Relaxed surfaces of MnCa7W7TaO32 (P1)

Miller indices refer to the conventional cell with roughly a = 7.4 Å, b = 7.4 Å, c = 11.1 Å, alpha = 87.9°, beta = 88.4°, gamma = 90.1°. A slab's termination, or an adsorbate's site, needn't be the most stable one. Unless it was free, the lattice is the bulk crystal's, which may come from another functional.

A (001) slab (7 Ca, 1 Mn, 32 O, 1 Ta and 7 W atoms, net moment 4 μB), relaxed in r2SCAN+rVV10+U with the first 16 atoms held:
48
Lattice="7.308 0 0 0.0326 7.3798 0 0 0 25.6946" pbc="T T F"
O 4.775 0.653 6.343
O 1.813 4.136 6.559
O 6.314 4.316 6.56
O 1.797 0.591 6.812
Ca 4.044 4.226 7.539
Ta 3.556 0.574 7.598
W 0.408 4.213 7.586
Mn 0.361 0.53 7.934
O 0.176 2.504 8.331
O 0.48 5.942 8.352
O 3.899 6.314 8.519
O 3.872 2.165 8.623
O 6.17 0.369 9.17
O 2.186 3.98 9.287
O 5.702 4.502 9.266
O 1.806 0.746 9.438
W 5.849 6.14 10.032
W 2.194 2.38 10.166
Ca 5.792 2.406 10.288
Ca 2.232 6.051 10.328
O 7.236 5.852 11.103
O 4.492 6.448 11.134
O 0.761 2.688 11.193
O 3.572 2.161 11.27
O 6.216 0.905 12.143
O 1.796 0.221 12.185
O 5.452 3.951 12.161
O 2.595 4.591 12.166
W 0.342 0.573 13.149
Ca 4.01 0.564 13.096
Ca 0.359 4.257 13.061
W 4.025 4.249 13.178
O 0.621 2.1 14.068
O 3.766 2.715 14.094
O 4.293 5.792 14.071
O 0.098 6.415 14.05
O 5.615 0.841 14.938
O 6.062 3.979 14.927
O 1.982 4.535 14.917
O 2.406 0.287 14.957
W 5.831 2.413 15.83
W 2.214 6.092 15.835
Ca 5.865 6.099 15.848
Ca 2.179 2.412 15.851
O 7.265 2.259 16.841
O 4.405 2.572 16.849
O 3.644 5.916 16.848
O 0.775 6.243 16.841

A (001) slab with H added as an adsorbate (7 Ca, 1 H, 1 Mn, 32 O, 1 Ta and 7 W atoms, net moment 5 μB), relaxed in r2SCAN+rVV10+U with the first 16 atoms held:
49
Lattice="7.308 0 0 0.0326 7.3798 0 0 0 25.6946" pbc="T T F"
O 4.775 0.653 6.343
O 1.813 4.136 6.559
O 6.314 4.316 6.56
O 1.797 0.591 6.812
Ca 4.044 4.226 7.539
Ta 3.556 0.574 7.598
W 0.408 4.213 7.586
Mn 0.361 0.53 7.934
O 0.176 2.504 8.331
O 0.48 5.942 8.352
O 3.899 6.314 8.519
O 3.872 2.165 8.623
O 6.17 0.369 9.17
O 2.186 3.98 9.287
O 5.702 4.502 9.266
O 1.806 0.746 9.438
W 5.847 6.143 10.025
W 2.193 2.379 10.163
Ca 5.787 2.406 10.256
Ca 2.234 6.049 10.306
O 7.24 5.862 11.101
O 4.489 6.444 11.132
O 0.76 2.683 11.201
O 3.572 2.162 11.271
O 6.204 0.888 12.118
O 5.454 3.964 12.134
O 1.789 0.259 12.184
O 2.599 4.58 12.162
Ca 0.348 4.281 13.01
W 0.319 0.563 13.13
Ca 4.013 0.556 13.083
W 4.037 4.255 13.167
O 0.099 6.409 14.013
O 0.459 2.106 14.114
O 3.834 2.72 14.111
O 4.259 5.8 14.065
O 2.364 0.296 14.918
O 5.566 0.744 14.943
O 6.112 4.085 14.879
O 1.982 4.531 14.885
W 6 2.402 15.59
Ca 2.169 2.413 15.803
W 2.208 6.09 15.797
Ca 5.859 6.091 15.854
O 0.075 2.274 16.76
O 4.437 2.612 16.803
O 3.625 5.925 16.834
O 0.776 6.226 16.813
H 4.691 2.626 17.732

A (001) slab with H added as an adsorbate (7 Ca, 1 H, 1 Mn, 32 O, 1 Ta and 7 W atoms, net moment 5 μB), relaxed in r2SCAN+rVV10+U with the first 16 atoms held:
49
Lattice="7.308 0 0 0.0326 7.3798 0 0 0 25.6946" pbc="T T F"
O 7.286 2.219 6.349
O 4.412 2.575 6.343
O 3.682 5.925 6.365
O 0.809 6.276 6.375
W 5.848 2.408 7.35
Ca 2.195 2.404 7.355
W 2.249 6.101 7.375
Ca 5.898 6.111 7.367
O 6.11 3.972 8.241
O 2.449 0.282 8.273
O 5.612 0.856 8.265
O 1.99 4.542 8.281
O 3.757 2.73 9.118
O 4.328 5.772 9.144
O 0.662 2.083 9.152
O 0.115 6.446 9.185
W 0.373 0.583 10.1
Ca 4.035 0.566 10.117
W 4.032 4.246 10.052
Ca 0.375 4.261 10.127
O 5.479 3.936 11.046
O 2.59 4.585 11.049
O 1.827 0.249 11.075
O 6.234 0.918 11.087
O 3.627 2.171 11.955
O 0.803 2.685 12.032
O 7.266 5.831 12.041
O 4.464 6.415 12.016
Ca 5.839 2.414 12.947
Ca 2.21 6.083 12.889
W 2.246 2.43 13.043
W 5.852 6.116 13.088
O 1.988 0.82 13.9
O 2.361 4.01 13.905
O 5.635 4.529 13.936
O 6.085 0.296 13.989
O 4.043 2.196 14.652
O 3.816 6.317 14.696
O 0.181 2.632 14.814
O 0.519 5.862 14.79
Mn 0.38 0.565 15.405
Ta 3.656 0.583 15.547
Ca 4.007 4.262 15.649
W 0.358 4.254 15.665
O 2.142 0.637 16.539
O 1.794 4.152 16.674
O 6.241 4.379 16.692
O 5.185 0.53 16.761
H 5.154 0.449 17.717

A (001) slab (7 Ca, 1 Mn, 32 O, 1 Ta and 7 W atoms, net moment 4 μB), relaxed in r2SCAN+rVV10+U with the first 16 atoms held:
48
Lattice="7.308 0 0 0.0326 7.3798 0 0 0 25.6946" pbc="T T F"
O 7.286 2.219 6.349
O 4.412 2.575 6.343
O 3.682 5.925 6.365
O 0.809 6.276 6.375
W 5.848 2.408 7.35
Ca 2.195 2.404 7.355
W 2.249 6.101 7.375
Ca 5.898 6.111 7.367
O 6.11 3.972 8.241
O 2.449 0.282 8.273
O 5.612 0.856 8.265
O 1.99 4.542 8.281
O 3.757 2.73 9.118
O 4.328 5.772 9.144
O 0.662 2.083 9.152
O 0.115 6.446 9.185
W 0.375 0.583 10.097
Ca 4.039 0.568 10.117
W 4.036 4.246 10.051
Ca 0.378 4.261 10.141
O 1.836 0.226 11.048
O 5.483 3.939 11.041
O 2.6 4.61 11.049
O 6.237 0.923 11.087
O 3.598 2.22 11.945
O 0.796 2.715 12.049
O 7.247 5.839 12.131
O 4.515 6.417 12.072
Ca 5.825 2.406 12.928
Ca 2.254 6.066 12.878
W 2.238 2.434 13.073
W 5.853 6.111 13.2
O 1.894 0.768 13.75
O 6.185 0.355 14.028
O 2.22 4.041 13.969
O 5.733 4.465 13.976
O 3.896 2.198 14.591
O 3.968 6.309 14.685
O 0.248 2.501 14.898
O 0.504 5.945 14.88
Mn 0.404 0.524 15.24
Ta 3.591 0.579 15.59
W 0.453 4.216 15.646
Ca 4.087 4.234 15.714
O 1.839 0.57 16.373
O 1.852 4.152 16.681
O 6.356 4.305 16.67
O 4.781 0.68 16.868
